Relaxed surfaces of Mn2IrAu (P4/mmm)

Miller indices refer to the conventional cell with roughly a = 2.8 Å, c = 7.4 Å. A slab's termination, or an adsorbate's site, needn't be the most stable one. Unless it was free, the lattice is the bulk crystal's, which may come from another functional.

A (001) slab (8 Au, 8 Ir and 16 Mn atoms), relaxed in RPBE:
32
Lattice="5.7245 0 0 0 5.7245 0 0 0 29.2657" pbc="T T F"
Au 0 0 7.249
Au 2.862 0 7.249
Mn 1.431 1.431 9.158
Mn 4.293 1.431 9.158
Mn 1.431 4.293 9.158
Mn 4.293 4.293 9.158
Ir 0 0 10.945
Ir 2.862 0 10.945
Ir 0 2.862 10.879
Ir 2.862 2.862 10.879
Mn 1.431 1.447 12.619
Mn 4.293 1.447 12.619
Mn 1.431 4.277 12.619
Mn 4.293 4.277 12.619
Au 0 0 14.622
Au 2.862 0 14.622
Au 0 2.862 14.644
Au 2.862 2.862 14.644
Mn 1.431 1.415 16.646
Mn 4.293 1.415 16.646
Mn 1.431 4.31 16.646
Mn 4.293 4.31 16.646
Ir 0 2.862 18.321
Ir 2.862 2.862 18.321
Ir 0 0 18.387
Ir 2.862 0 18.387
Mn 1.431 1.431 20.108
Mn 4.293 1.431 20.108
Mn 1.431 4.294 20.108
Mn 4.293 4.294 20.108
Au 0 2.862 22.017
Au 2.862 2.862 22.017

A (001) slab with H added as an adsorbate (16 Au, 1 H, 16 Ir and 32 Mn atoms), relaxed in RPBE with the first 36 atoms held:
65
Lattice="5.7245 5.7245 0 -5.7245 5.7245 0 0 0 29.2657" pbc="T T F"
Au 0 0 5.999
Au -2.862 5.725 5.999
Au 0 5.725 5.999
Au 2.862 5.725 5.999
Mn -1.431 1.431 7.908
Mn 1.431 1.431 7.908
Mn -4.293 4.293 7.908
Mn -1.431 4.293 7.908
Mn 1.431 4.293 7.908
Mn 4.293 4.293 7.908
Mn -1.431 7.156 7.908
Mn 1.431 7.156 7.908
Ir -2.862 2.862 9.629
Ir 0 2.862 9.629
Ir 2.862 2.862 9.629
Ir 0 8.587 9.629
Ir 0 0 9.695
Ir -2.862 5.725 9.695
Ir 0 5.725 9.695
Ir 2.862 5.725 9.695
Mn -1.431 1.447 11.369
Mn 1.431 1.447 11.369
Mn -1.431 4.277 11.369
Mn 1.431 4.277 11.369
Mn -1.431 7.172 11.369
Mn 1.431 7.172 11.369
Mn -1.431 10.002 11.369
Mn 1.431 10.002 11.369
Au 0 0 13.372
Au -2.862 2.862 13.394
Au 0 2.862 13.394
Au 2.862 2.862 13.394
Au -2.862 5.725 13.372
Au 0 5.725 13.372
Au 2.862 5.725 13.372
Au 0 8.587 13.394
Mn -4.3 4.319 15.405
Mn -1.431 4.31 15.393
Mn 1.431 4.31 15.393
Mn 4.3 4.319 15.405
Mn -4.301 7.131 15.405
Mn -1.431 7.139 15.392
Mn 1.431 7.139 15.392
Mn 4.301 7.131 15.405
Ir -2.862 2.862 17.067
Ir 0 2.868 17.067
Ir 2.862 2.862 17.067
Ir -2.855 5.725 17.135
Ir 0 5.724 17.138
Ir 2.855 5.725 17.135
Ir 0 8.581 17.066
Ir 0 0 17.174
Mn -1.469 1.476 18.867
Mn 1.469 1.476 18.866
Mn -1.43 4.297 18.862
Mn 1.43 4.297 18.862
Mn -1.43 7.152 18.861
Mn 1.43 7.152 18.861
Mn -1.469 9.973 18.866
Mn 1.468 9.973 18.866
H 0 0 18.994
Au -2.862 2.863 20.801
Au 0 2.891 20.783
Au 2.862 2.863 20.802
Au 0 8.56 20.782

A (001) slab with H added as an adsorbate (16 Au, 1 H, 16 Ir and 32 Mn atoms), relaxed in RPBE with the first 36 atoms held:
65
Lattice="5.7245 5.7245 0 -5.7245 5.7245 0 0 0 29.2657" pbc="T T F"
Au 0 0 5.999
Au -2.862 5.725 5.999
Au 0 5.725 5.999
Au 2.862 5.725 5.999
Mn -1.431 1.431 7.908
Mn 1.431 1.431 7.908
Mn -4.293 4.293 7.908
Mn -1.431 4.293 7.908
Mn 1.431 4.293 7.908
Mn 4.293 4.293 7.908
Mn -1.431 7.156 7.908
Mn 1.431 7.156 7.908
Ir -2.862 2.862 9.629
Ir 0 2.862 9.629
Ir 2.862 2.862 9.629
Ir 0 8.587 9.629
Ir 0 0 9.695
Ir -2.862 5.725 9.695
Ir 0 5.725 9.695
Ir 2.862 5.725 9.695
Mn -1.431 1.447 11.369
Mn 1.431 1.447 11.369
Mn -1.431 4.277 11.369
Mn 1.431 4.277 11.369
Mn -1.431 7.172 11.369
Mn 1.431 7.172 11.369
Mn -1.431 10.002 11.369
Mn 1.431 10.002 11.369
Au 0 0 13.372
Au -2.862 2.862 13.394
Au 0 2.862 13.394
Au 2.862 2.862 13.394
Au -2.862 5.725 13.372
Au 0 5.725 13.372
Au 2.862 5.725 13.372
Au 0 8.587 13.394
Mn -4.293 4.312 15.388
Mn -1.414 4.298 15.399
Mn 1.431 4.299 15.405
Mn 4.276 4.298 15.399
Mn -4.293 7.137 15.388
Mn -1.414 7.151 15.399
Mn 1.431 7.15 15.405
Mn 4.276 7.151 15.399
Ir 0.007 2.835 17.092
Ir -2.87 2.889 17.092
Ir -2.852 5.725 17.119
Ir 0.001 5.725 17.135
Ir 2.861 5.725 17.135
Ir 5.714 5.725 17.119
Ir -2.87 8.56 17.092
Ir 0.007 8.614 17.092
Mn 1.431 4.292 18.848
Mn 1.431 7.157 18.848
Mn -4.293 4.347 18.884
Mn -1.423 4.297 18.86
Mn 4.285 4.297 18.86
Mn -4.293 7.102 18.884
Mn -1.423 7.152 18.86
Mn 4.285 7.152 18.86
H -4.293 5.723 19.981
Au -0.004 2.892 20.756
Au 2.866 2.892 20.756
Au -0.004 8.557 20.756
Au 2.866 8.557 20.756

A (001) slab with N added as an adsorbate (16 Au, 16 Ir, 32 Mn and 1 N atoms), relaxed in RPBE with the first 36 atoms held:
65
Lattice="5.7245 5.7245 0 -5.7245 5.7245 0 0 0 29.2657" pbc="T T F"
Au 0 0 5.999
Au -2.862 5.725 5.999
Au 0 5.725 5.999
Au 2.862 5.725 5.999
Mn -1.431 1.431 7.908
Mn 1.431 1.431 7.908
Mn -4.293 4.293 7.908
Mn -1.431 4.293 7.908
Mn 1.431 4.293 7.908
Mn 4.293 4.293 7.908
Mn -1.431 7.156 7.908
Mn 1.431 7.156 7.908
Ir -2.862 2.862 9.629
Ir 0 2.862 9.629
Ir 2.862 2.862 9.629
Ir 0 8.587 9.629
Ir 0 0 9.695
Ir -2.862 5.725 9.695
Ir 0 5.725 9.695
Ir 2.862 5.725 9.695
Mn -1.431 1.447 11.369
Mn 1.431 1.447 11.369
Mn -1.431 4.277 11.369
Mn 1.431 4.277 11.369
Mn -1.431 7.172 11.369
Mn 1.431 7.172 11.369
Mn -1.431 10.002 11.369
Mn 1.431 10.002 11.369
Au 0 0 13.372
Au -2.862 2.862 13.394
Au 0 2.862 13.394
Au 2.862 2.862 13.394
Au -2.862 5.725 13.372
Au 0 5.725 13.372
Au 2.862 5.725 13.372
Au 0 8.587 13.394
Mn -4.276 4.298 15.397
Mn -1.435 4.303 15.395
Mn 1.435 4.303 15.395
Mn 4.276 4.298 15.397
Mn -1.435 7.146 15.395
Mn 1.435 7.146 15.395
Mn -4.277 7.152 15.398
Mn 4.277 7.152 15.398
Ir 0 0 17.043
Ir -2.862 2.863 17.127
Ir 0 2.864 17.066
Ir 2.862 2.863 17.127
Ir -2.851 5.724 17.131
Ir 0 5.724 17.133
Ir 2.851 5.724 17.131
Ir 0 8.585 17.064
Mn -1.405 1.42 18.876
Mn 1.405 1.42 18.876
Mn -1.431 4.302 18.861
Mn 1.431 4.302 18.861
Mn -1.431 7.147 18.86
Mn 1.431 7.147 18.86
Mn -1.404 10.029 18.877
Mn 1.404 10.029 18.877
N -0.001 0.001 19.175
Au -2.862 2.861 20.767
Au 2.862 2.861 20.767
Au 0 3.002 20.807
Au 0 8.447 20.805

A (001) slab (16 Au, 16 Ir and 32 Mn atoms), relaxed in RPBE with the first 36 atoms held:
64
Lattice="5.7245 5.7245 0 -5.7245 5.7245 0 0 0 29.2657" pbc="T T F"
Au 0 0 5.999
Au -2.862 5.725 5.999
Au 0 5.725 5.999
Au 2.862 5.725 5.999
Mn -1.431 1.431 7.908
Mn 1.431 1.431 7.908
Mn -4.293 4.293 7.908
Mn -1.431 4.293 7.908
Mn 1.431 4.293 7.908
Mn 4.293 4.293 7.908
Mn -1.431 7.156 7.908
Mn 1.431 7.156 7.908
Ir -2.862 2.862 9.629
Ir 0 2.862 9.629
Ir 2.862 2.862 9.629
Ir 0 8.587 9.629
Ir 0 0 9.695
Ir -2.862 5.725 9.695
Ir 0 5.725 9.695
Ir 2.862 5.725 9.695
Mn -1.431 1.447 11.369
Mn 1.431 1.447 11.369
Mn -1.431 4.277 11.369
Mn 1.431 4.277 11.369
Mn -1.431 7.172 11.369
Mn 1.431 7.172 11.369
Mn -1.431 10.002 11.369
Mn 1.431 10.002 11.369
Au 0 0 13.372
Au -2.862 2.862 13.394
Au 0 2.862 13.394
Au 2.862 2.862 13.394
Au -2.862 5.725 13.372
Au 0 5.725 13.372
Au 2.862 5.725 13.372
Au 0 8.587 13.394
Mn -4.293 4.31 15.398
Mn -1.431 4.309 15.397
Mn 1.431 4.309 15.397
Mn 4.293 4.31 15.398
Mn -4.293 7.14 15.399
Mn -1.432 7.14 15.397
Mn 1.432 7.14 15.397
Mn 4.293 7.14 15.399
Ir 0 0 17.137
Ir -2.862 2.863 17.074
Ir 0 2.864 17.074
Ir 2.862 2.863 17.074
Ir -2.86 5.724 17.139
Ir 0 5.724 17.141
Ir 2.86 5.724 17.139
Ir 0 8.585 17.073
Mn -1.432 1.431 18.859
Mn 1.432 1.431 18.859
Mn -4.294 4.293 18.859
Mn -1.43 4.292 18.865
Mn 1.43 4.292 18.865
Mn 4.294 4.293 18.859
Mn -1.43 7.157 18.863
Mn 1.43 7.157 18.863
Au -2.862 2.861 20.773
Au 0 2.852 20.774
Au 2.862 2.861 20.773
Au 0 8.596 20.771
